Relaxed structures: Pm-3m YbHg(100) on Fm-3m ScS(100)

1 cell of YbHg(100) on 1 of ScS(100), with [001] along [011]; the film is strained by +1.2% and +1.2% in the plane and −1.3% along its normal. The learned potential PET-MAD placed the film on the substrate, for up to three pairs of terminations. DFT then relaxed up to 6 Å on each side of the interface, with the rest of the substrate held and the rest of the film rigid, and the same atoms of each slab alone.

The interface (4 Hg, 5 S, 5 Sc and 4 Yb atoms), relaxed in r2SCAN+rVV10:
18
Lattice="3.6805 0 0 0 3.6805 0 0 0 40.32" pbc="T T F"
S 1.84 1.835 6.995
Sc 0 3.675 7.3
Sc 1.841 1.836 9.68
S 3.679 3.676 9.762
Sc 0 0 12.306
S 1.84 1.84 12.306
S 3.679 0 14.885
Sc 1.838 1.841 14.939
Sc 3.677 0.001 17.385
S 1.837 1.841 17.537
Yb 1.831 1.843 20.247
Hg 3.671 0.002 21.892
Yb 1.829 1.843 23.74
Hg 3.669 0.003 25.544
Yb 1.829 1.843 27.338
Hg 3.672 0.007 29.214
Yb 1.83 1.84 31.085
Hg 3.672 3.679 32.935

The strained slab of Pm-3m YbHg(100) alone (4 Hg and 4 Yb atoms), relaxed in r2SCAN+rVV10:
8
Lattice="3.6805 0 0 0 3.6805 0 0 0 26.88" pbc="T T F"
Yb 1.825 1.842 7.298
Hg 3.665 0.002 8.941
Yb 1.824 1.842 10.782
Hg 3.664 0.001 12.577
Yb 1.824 1.842 14.372
Hg 3.667 0.005 16.247
Yb 1.825 1.839 18.119
Hg 3.667 3.678 19.968

The interface (4 Hg, 5 S, 5 Sc and 4 Yb atoms), relaxed in r2SCAN+rVV10:
18
Lattice="3.6805 0 0 0 3.6805 0 0 0 40.32" pbc="T T F"
S 1.84 1.835 7.045
Sc 0 3.675 7.351
Sc 1.841 1.836 9.73
S 3.679 3.676 9.812
Sc 0 0 12.356
S 1.84 1.84 12.356
Sc 1.846 1.833 14.944
S 0.004 3.675 14.958
S 1.844 1.836 17.534
Sc 0.013 3.662 17.512
Hg 3.081 1.133 20.269
Yb 1.162 3.063 22.005
Hg 2.984 1.244 23.795
Yb 1.133 3.1 25.58
Hg 2.974 1.26 27.375
Yb 1.135 3.098 29.287
Hg 2.976 1.262 31.252
Yb 1.135 3.099 33.039

The strained slab of Pm-3m YbHg(100) alone (4 Hg and 4 Yb atoms), relaxed in r2SCAN+rVV10:
8
Lattice="3.6805 0 0 0 3.6805 0 0 0 26.88" pbc="T T F"
Hg 2.977 1.236 7.216
Yb 1.137 3.076 8.939
Hg 2.977 1.236 10.72
Yb 1.137 3.076 12.518
Hg 2.977 1.236 14.312
Yb 1.139 3.074 16.225
Hg 2.98 1.238 18.189
Yb 1.138 3.075 19.977
